Relaxed structures: R-3c LaCuO3(11-20) on Fm-3m Cu(110)

2 cells of LaCuO3(11-20) on 9 of Cu(110), with [2-201] along [1-1-4]; the film is strained by −0.2% and −2.1% in the plane and +1.2% along its normal. The learned potential PET-MAD placed the film on the substrate, for up to three pairs of terminations. DFT then relaxed up to 6 Å on each side of the interface, with the rest of the substrate held and the rest of the film rigid, and the same atoms of each slab alone.

The interface (110 Cu, 20 La and 60 O atoms), relaxed in r2SCAN+rVV10:
190
Lattice="2.5239 7.1388 0 -10.0957 3.5694 0 0 0 40.32" pbc="T T F"
Cu -3.782 1.783 7.326
Cu -1.258 1.783 7.326
Cu -8.83 5.352 7.326
Cu -6.306 5.352 7.326
Cu -3.782 5.352 7.326
Cu -1.258 5.352 7.326
Cu 1.266 5.352 7.326
Cu -6.306 8.921 7.326
Cu -3.782 8.921 7.326
Cu -10.092 3.568 8.461
Cu -7.568 3.568 8.461
Cu -5.044 3.568 8.461
Cu -2.52 3.568 8.461
Cu 0.004 3.568 8.461
Cu -7.568 7.137 8.461
Cu -5.044 7.137 8.461
Cu -2.52 7.137 8.461
Cu 0.004 7.137 8.461
Cu -3.781 1.785 9.758
Cu -1.257 1.785 9.758
Cu -8.829 5.354 9.758
Cu -6.305 5.354 9.758
Cu -3.781 5.354 9.758
Cu -1.257 5.354 9.758
Cu 1.267 5.354 9.758
Cu -6.305 8.924 9.758
Cu -3.781 8.924 9.758
Cu -10.094 3.569 10.993
Cu -7.57 3.569 10.993
Cu -5.046 3.569 10.993
Cu -2.523 3.569 10.993
Cu 0.001 3.569 10.993
Cu -7.57 7.139 10.993
Cu -5.046 7.139 10.993
Cu -2.523 7.139 10.993
Cu 0.001 7.139 10.993
Cu -3.786 1.785 12.232
Cu -1.262 1.785 12.232
Cu -8.834 5.354 12.232
Cu -6.31 5.354 12.232
Cu -3.786 5.354 12.232
Cu -1.262 5.354 12.232
Cu 1.262 5.354 12.232
Cu -6.31 8.924 12.232
Cu -3.786 8.923 12.232
Cu -7.579 3.569 13.481
Cu -5.041 3.571 13.483
Cu -2.519 3.564 13.516
Cu -0.003 3.571 13.489
Cu -7.579 7.147 13.517
Cu -5.055 7.14 13.484
Cu -2.52 7.14 13.486
Cu 0.008 7.137 13.51
Cu 2.516 7.139 13.518
Cu -3.77 1.784 14.736
Cu -8.843 5.358 14.727
Cu -6.321 5.358 14.725
Cu -3.778 5.357 14.731
Cu -1.261 5.357 14.732
Cu -6.329 8.924 14.745
Cu -3.786 8.927 14.707
Cu -1.26 1.777 14.814
Cu 1.26 5.361 14.81
Cu -7.598 3.559 15.968
Cu -5.026 3.566 15.972
Cu -0.003 3.574 15.972
Cu 0.015 7.139 16.05
Cu -5.068 7.154 15.97
Cu -2.507 7.159 15.992
Cu -2.504 3.544 16.083
Cu 2.504 7.127 16.075
Cu -7.598 7.171 16.094
Cu -8.815 5.34 17.184
Cu -6.284 5.359 17.18
Cu -3.796 5.366 17.204
Cu -1.304 5.365 17.195
Cu -3.799 8.937 17.153
Cu -3.761 1.789 17.258
Cu -6.335 8.926 17.295
Cu -1.289 1.747 17.428
Cu 1.288 5.387 17.442
Cu -4.986 3.5 18.416
Cu -7.519 3.599 18.398
Cu 0.008 3.567 18.367
Cu -5.09 7.187 18.402
Cu -2.588 7.211 18.449
Cu -0.182 7.075 18.53
Cu -9.925 3.632 18.599
Cu -2.568 3.759 18.613
Cu -7.54 6.911 18.62
O -0.642 1.894 19.36
O 0.488 5.284 19.361
O -6.253 3.702 19.8
O -3.902 6.969 19.874
O -1.106 7.871 20.135
O -6.756 10.008 20.33
O -2.626 4.333 20.464
O -7.674 6.352 20.481
Cu -3.364 2.56 20.646
Cu -8.385 4.55 20.743
Cu -7.107 8.178 20.705
Cu -2.159 6.287 20.865
La -0.217 3.621 21.213
La -5.248 5.381 21.186
La 1.093 7.174 21.265
La -3.993 8.976 21.293
O 0.412 1.411 22.232
O -4.658 3.074 22.211
O -0.803 5.87 22.177
O -5.811 7.703 22.218
O -2.168 2.186 22.355
O -7.271 4.008 22.446
O 1.749 4.968 22.376
O -3.207 6.764 22.521
O -0.249 3.631 23.62
O -5.269 5.396 23.565
Cu -0.822 1.836 23.731
Cu -5.875 3.617 23.741
Cu 0.405 5.386 23.733
La -2.729 4.508 23.816
La -7.789 6.281 23.793
Cu -4.635 7.17 23.756
La -1.448 8.089 23.84
La -6.519 9.854 23.84
O 1.084 7.163 23.851
O -3.986 8.964 23.903
O -4.476 3.272 25.003
O -9.528 5.051 25.006
O -0.989 5.771 24.994
O -6.049 7.537 24.988
O -1.983 2.358 25.216
O -7.02 4.165 25.226
O 1.547 4.835 25.237
O -3.526 6.613 25.256
O -1.474 8.069 26.241
O -6.521 9.854 26.241
Cu -3.368 2.715 26.519
La -0.213 3.609 26.535
Cu -8.416 4.5 26.519
La -5.261 5.394 26.535
Cu -2.106 6.285 26.519
La 1.049 7.18 26.502
Cu -7.154 8.07 26.519
La -3.999 8.964 26.502
O -2.735 4.5 26.795
O -7.783 6.285 26.795
O 0.248 1.251 27.784
O -4.8 3.035 27.784
O -0.672 5.966 27.785
O -5.719 7.751 27.785
O -2.28 2.14 28.056
O -7.327 3.925 28.056
O -3.192 6.86 28.059
O -8.24 8.645 28.059
O -0.209 3.608 29.023
O -5.257 5.393 29.023
Cu -0.862 1.828 29.276
Cu -5.91 3.613 29.276
La -2.738 4.501 29.28
Cu 0.436 5.387 29.275
La -7.786 6.286 29.28
Cu -4.612 7.171 29.275
La -1.475 8.07 29.344
La -6.523 9.854 29.344
O 1.052 7.176 29.549
O -3.996 8.961 29.549
O -4.489 3.27 30.403
O -9.537 5.055 30.403
O -0.983 5.733 30.4
O -6.031 7.518 30.4
O -2.01 2.398 30.951
O -7.058 4.183 30.951
O 1.583 4.818 30.962
O -3.465 6.603 30.962
O -1.464 8.067 31.873
O -6.511 9.852 31.873
La 1.045 7.174 32.008
La -4.003 8.958 32.008
Cu -3.482 2.783 32.091
La -0.217 3.605 32.119
Cu -8.53 4.568 32.091
La -5.265 5.39 32.119
Cu -1.991 6.215 32.097
Cu -7.039 7.999 32.097
O -2.727 4.495 32.398
O -7.775 6.28 32.398
O 0.032 1.446 33.068
O -5.016 3.231 33.068
O -0.458 5.766 33.074
O -5.506 7.55 33.074

The strained slab of R-3c LaCuO3(11-20) alone (20 Cu, 20 La and 60 O atoms), relaxed in r2SCAN+rVV10:
100
Lattice="2.5239 7.1388 0 -10.0957 3.5694 0 0 0 26.88" pbc="T T F"
O -1.753 2.209 6.885
O -6.81 3.986 6.882
O 1.328 5.028 6.883
O -3.73 6.805 6.887
O -1.464 8.066 7.625
O -6.511 9.85 7.718
Cu -3.26 2.657 7.859
Cu -8.31 4.45 7.856
Cu -2.224 6.349 7.86
La 1.044 7.183 7.855
Cu -7.27 8.126 7.858
La -4.011 8.961 7.855
La -0.216 3.615 7.959
La -5.268 5.389 7.96
O -2.75 4.505 8.079
O -7.799 6.29 8.067
O 0.317 1.297 9.002
O -4.734 3.056 9.001
O -0.754 5.936 9.005
O -5.805 7.694 9.005
O -2.238 2.21 9.562
O -7.279 4.006 9.561
O -3.238 6.813 9.562
O -8.292 8.588 9.56
O -0.214 3.614 10.45
O -5.247 5.39 10.45
La -2.739 4.508 10.605
La -7.787 6.293 10.6
La -6.524 9.863 10.648
Cu -0.829 1.827 10.689
Cu -5.876 3.611 10.69
Cu 0.398 5.401 10.691
Cu -4.649 7.184 10.69
La -1.476 8.077 10.661
O 1.043 7.185 10.896
O -4.015 8.972 10.895
O -4.447 3.267 11.887
O -9.494 5.057 11.886
O -1.031 5.737 11.89
O -6.08 7.517 11.889
O -1.925 2.367 12.231
O -6.972 4.154 12.232
O 1.496 4.863 12.232
O -3.551 6.65 12.231
O -1.475 8.075 13.147
O -6.523 9.86 13.147
Cu -3.37 2.721 13.425
La -0.215 3.615 13.441
Cu -8.418 4.506 13.425
La -5.263 5.4 13.441
Cu -2.108 6.291 13.425
La 1.047 7.185 13.408
Cu -7.156 8.075 13.425
La -4.001 8.97 13.408
O -2.737 4.506 13.701
O -7.785 6.291 13.701
O 0.246 1.257 14.69
O -4.802 3.041 14.69
O -0.673 5.972 14.69
O -5.721 7.757 14.69
O -2.281 2.146 14.962
O -7.329 3.931 14.962
O -3.194 6.866 14.965
O -8.242 8.651 14.965
O -0.211 3.614 15.929
O -5.258 5.399 15.929
Cu -0.864 1.834 16.182
Cu -5.911 3.618 16.182
La -2.74 4.507 16.186
Cu 0.434 5.392 16.181
La -7.788 6.292 16.186
Cu -4.614 7.177 16.181
La -1.477 8.075 16.25
La -6.525 9.86 16.25
O 1.05 7.182 16.454
O -3.997 8.967 16.454
O -4.491 3.276 17.309
O -9.539 5.061 17.309
O -0.985 5.739 17.306
O -6.032 7.524 17.306
O -2.011 2.404 17.857
O -7.059 4.188 17.857
O 1.581 4.824 17.868
O -3.467 6.609 17.868
O -1.465 8.073 18.779
O -6.513 9.857 18.779
La 1.043 7.18 18.914
La -4.004 8.964 18.914
Cu -3.484 2.789 18.997
La -0.219 3.611 19.025
Cu -8.532 4.574 18.997
La -5.267 5.396 19.025
Cu -1.993 6.22 19.003
Cu -7.041 8.005 19.003
O -2.729 4.501 19.304
O -7.777 6.286 19.304
O 0.03 1.452 19.974
O -5.018 3.236 19.974
O -0.46 5.771 19.979
O -5.508 7.556 19.979

The interface (110 Cu, 20 La and 60 O atoms), relaxed in r2SCAN+rVV10:
190
Lattice="2.5239 7.1388 0 -10.0957 3.5694 0 0 0 40.32" pbc="T T F"
Cu -3.782 1.783 7.309
Cu -1.258 1.783 7.309
Cu -8.83 5.352 7.309
Cu -6.306 5.352 7.309
Cu -3.782 5.352 7.309
Cu -1.258 5.352 7.309
Cu 1.266 5.352 7.309
Cu -6.306 8.921 7.309
Cu -3.782 8.921 7.309
Cu -10.092 3.568 8.444
Cu -7.568 3.568 8.444
Cu -5.044 3.568 8.444
Cu -2.52 3.568 8.444
Cu 0.004 3.568 8.444
Cu -7.568 7.137 8.444
Cu -5.044 7.137 8.444
Cu -2.52 7.137 8.444
Cu 0.004 7.137 8.444
Cu -3.781 1.785 9.742
Cu -1.257 1.785 9.742
Cu -8.829 5.354 9.742
Cu -6.305 5.354 9.742
Cu -3.781 5.354 9.742
Cu -1.257 5.354 9.742
Cu 1.267 5.354 9.742
Cu -6.305 8.924 9.742
Cu -3.781 8.924 9.742
Cu -10.094 3.569 10.977
Cu -7.57 3.569 10.977
Cu -5.046 3.569 10.977
Cu -2.523 3.569 10.977
Cu 0.001 3.569 10.977
Cu -7.57 7.139 10.977
Cu -5.046 7.139 10.977
Cu -2.523 7.139 10.977
Cu 0.001 7.139 10.977
Cu -3.786 1.785 12.215
Cu -1.262 1.785 12.215
Cu -8.834 5.354 12.215
Cu -6.31 5.354 12.215
Cu -3.786 5.354 12.215
Cu -1.262 5.354 12.215
Cu 1.262 5.354 12.215
Cu -6.31 8.924 12.215
Cu -3.786 8.923 12.215
Cu -7.571 3.566 13.464
Cu -5.051 3.568 13.492
Cu -2.532 3.579 13.477
Cu -0.012 3.58 13.5
Cu -7.58 7.137 13.475
Cu -5.043 7.137 13.466
Cu -2.522 7.128 13.501
Cu -0.008 7.133 13.485
Cu 2.517 7.137 13.476
Cu -3.79 1.774 14.744
Cu -1.274 1.787 14.703
Cu 1.251 5.348 14.723
Cu -8.858 5.365 14.72
Cu -6.32 5.362 14.706
Cu -3.792 5.351 14.727
Cu -6.311 8.914 14.703
Cu -3.771 8.914 14.72
Cu -1.276 5.352 14.795
Cu -7.584 3.567 15.932
Cu -5.05 3.571 16.031
Cu -2.526 3.574 15.979
Cu -5.036 7.13 15.959
Cu -0.023 7.106 15.993
Cu 2.505 7.113 15.981
Cu -7.602 7.151 15.987
Cu -0.02 3.628 16.066
Cu -2.518 7.108 16.07
Cu -1.2 1.793 17.133
Cu -3.868 1.794 17.235
Cu -6.339 5.331 17.167
Cu -3.772 5.338 17.24
Cu -8.836 5.381 17.201
Cu -6.33 8.887 17.169
Cu -3.816 8.927 17.227
Cu 1.226 5.372 17.304
Cu -1.262 5.406 17.514
Cu -7.565 3.533 18.331
Cu -2.597 3.419 18.409
Cu -5.087 7.061 18.381
Cu 0.099 7.342 18.396
Cu -7.537 10.686 18.438
Cu -5.093 3.664 18.546
Cu -7.646 7.171 18.474
Cu 0.029 3.418 18.642
Cu -2.675 7.24 18.579
O -1.425 4.715 19.393
O -2.967 1.643 19.526
O -8.681 3.479 19.841
O -6.332 6.738 19.761
O 0.232 2.442 20.371
O -4.76 4.069 20.39
O -3.045 7.476 20.449
Cu -5.194 2.209 20.704
Cu -3.986 5.815 20.701
Cu -0.137 0.549 20.9
Cu 1.081 4.065 20.855
O 1.714 5.819 21.133
La -0.762 6.662 21.221
La -5.991 8.575 21.246
La -2.089 3.151 21.286
La -7.089 4.944 21.263
O -6.559 2.676 22.117
O -1.449 1.018 22.195
O -2.712 5.315 22.264
O -7.79 6.986 22.348
O -4.017 1.929 22.448
O -0.192 4.406 22.42
O -5.16 6.257 22.399
O -9.022 3.846 22.559
O -0.857 6.756 23.581
O -5.982 8.574 23.621
Cu -2.729 1.373 23.766
Cu -7.751 3.161 23.777
Cu -1.477 4.966 23.766
La 1.687 5.85 23.812
Cu -6.494 6.743 23.773
La -3.362 7.62 23.766
La 0.442 2.296 23.865
O -2.079 3.15 23.932
La -4.591 4.059 23.853
O -6.988 4.892 23.918
O -1.441 0.748 25.027
O -6.47 2.497 24.996
O -2.783 5.565 25.039
O -7.82 7.311 25.062
O -0.225 4.704 25.225
O -5.254 6.515 25.217
O -3.978 1.683 25.256
O -8.991 3.494 25.276
O 0.427 2.285 26.265
O -4.62 4.07 26.265
Cu -0.202 0.5 26.543
Cu -5.25 2.284 26.543
La -2.094 3.178 26.525
Cu 1.06 4.069 26.542
La -7.142 4.963 26.525
Cu -3.988 5.854 26.542
La -0.832 6.747 26.559
La -5.88 8.532 26.559
O 1.689 5.855 26.819
O -3.359 7.639 26.819
O -1.518 1.153 27.808
O -6.566 2.938 27.808
O -2.673 5.202 27.808
O -7.721 6.987 27.808
O -4.01 2.035 27.948
O -9.058 3.82 27.948
O -0.167 4.267 28.06
O -5.215 6.052 28.06
O -0.758 6.708 29.033
O -5.806 8.493 29.033
Cu -2.725 1.379 29.266
Cu -7.773 3.164 29.266
Cu -1.444 4.933 29.286
La 1.657 5.855 29.312
Cu -6.492 6.718 29.286
La -3.39 7.64 29.312
La 0.423 2.265 29.352
La -4.625 4.05 29.352
O -2.113 3.164 29.556
O -7.161 4.949 29.556
O -2.755 5.576 30.426
O -7.803 7.361 30.426
O -4.063 1.65 30.509
O -9.111 3.435 30.509
O -1.483 0.8 30.808
O -6.531 2.585 30.808
O -0.208 4.649 30.903
O -5.255 6.434 30.903
O 0.342 2.302 31.89
O -4.706 4.087 31.89
La -2.174 3.19 32.024
La -7.222 4.975 32.024
Cu -0.137 0.436 32.099
Cu -5.185 2.22 32.099
Cu 1.126 4.061 32.103
Cu -3.922 5.845 32.103
La -0.929 6.77 32.07
La -5.976 8.555 32.07
O 1.505 5.909 32.35
O -3.543 7.694 32.35
O -3.654 1.754 33.094
O -8.702 3.539 33.094
O -2.421 5.243 33.057
O -7.469 7.027 33.057

The strained slab of R-3c LaCuO3(11-20) alone (20 Cu, 20 La and 60 O atoms), relaxed in r2SCAN+rVV10:
100
Lattice="2.5239 7.1388 0 -10.0957 3.5694 0 0 0 26.88" pbc="T T F"
O -3.666 1.637 6.862
O -8.715 3.422 6.861
O -0.512 4.686 6.88
O -5.561 6.472 6.88
O 0.452 2.267 7.492
O -4.596 4.052 7.479
Cu -0.072 0.476 7.83
Cu -5.118 2.263 7.829
La -2.1 3.163 7.792
La -7.15 4.949 7.792
Cu 0.927 4.071 7.864
Cu -4.122 5.854 7.863
La -0.831 6.741 7.951
La -5.877 8.527 7.951
O 1.697 5.847 8.086
O -3.351 7.632 8.087
O -1.449 1.107 8.966
O -6.494 2.895 8.964
O -2.73 5.222 8.994
O -7.775 7.011 8.996
O -4.025 1.993 9.551
O -9.073 3.776 9.551
O -0.149 4.357 9.551
O -5.197 6.14 9.551
O -0.837 6.754 10.415
O -5.882 8.539 10.415
La 1.692 5.853 10.606
La -3.356 7.638 10.607
Cu -2.715 1.384 10.684
La 0.429 2.272 10.675
Cu -7.762 3.169 10.684
La -4.619 4.057 10.677
Cu -1.479 4.96 10.686
Cu -6.527 6.745 10.686
O -2.09 3.159 10.931
O -7.14 4.944 10.931
O -1.416 0.726 11.894
O -6.463 2.512 11.894
O -2.796 5.608 11.897
O -7.843 7.394 11.897
O -3.952 1.655 12.211
O -9 3.439 12.211
O -0.275 4.709 12.217
O -5.324 6.493 12.217
O 0.426 2.281 13.154
O -4.622 4.066 13.154
Cu -0.204 0.495 13.432
Cu -5.252 2.28 13.432
La -2.095 3.174 13.415
Cu 1.058 4.064 13.432
La -7.143 4.959 13.415
Cu -3.99 5.849 13.432
La -0.834 6.743 13.448
La -5.882 8.528 13.448
O 1.687 5.851 13.708
O -3.361 7.635 13.708
O -1.52 1.149 14.697
O -6.568 2.934 14.697
O -2.675 5.198 14.697
O -7.723 6.983 14.697
O -4.012 2.031 14.838
O -9.06 3.816 14.838
O -0.168 4.263 14.95
O -5.216 6.047 14.95
O -0.76 6.704 15.922
O -5.807 8.488 15.922
Cu -2.727 1.375 16.156
La 0.421 2.26 16.242
Cu -7.775 3.159 16.156
La -4.627 4.045 16.242
Cu -1.445 4.929 16.175
La 1.656 5.851 16.201
Cu -6.493 6.714 16.175
La -3.392 7.635 16.201
O -2.115 3.16 16.446
O -7.163 4.945 16.446
O -2.757 5.572 17.316
O -7.805 7.356 17.316
O -4.065 1.646 17.398
O -9.113 3.43 17.398
O -1.484 0.796 17.697
O -6.532 2.58 17.697
O -0.209 4.645 17.793
O -5.257 6.429 17.793
O 0.34 2.298 18.78
O -4.708 4.083 18.78
La -2.175 3.186 18.914
La -7.223 4.971 18.914
Cu -0.139 0.431 18.989
Cu -5.186 2.216 18.989
Cu 1.125 4.056 18.992
Cu -3.923 5.841 18.992
La -0.93 6.766 18.96
La -5.978 8.55 18.96
O 1.503 5.905 19.239
O -3.544 7.689 19.239
O -2.423 5.239 19.946
O -7.471 7.023 19.946
O -3.656 1.75 19.984
O -8.704 3.535 19.984
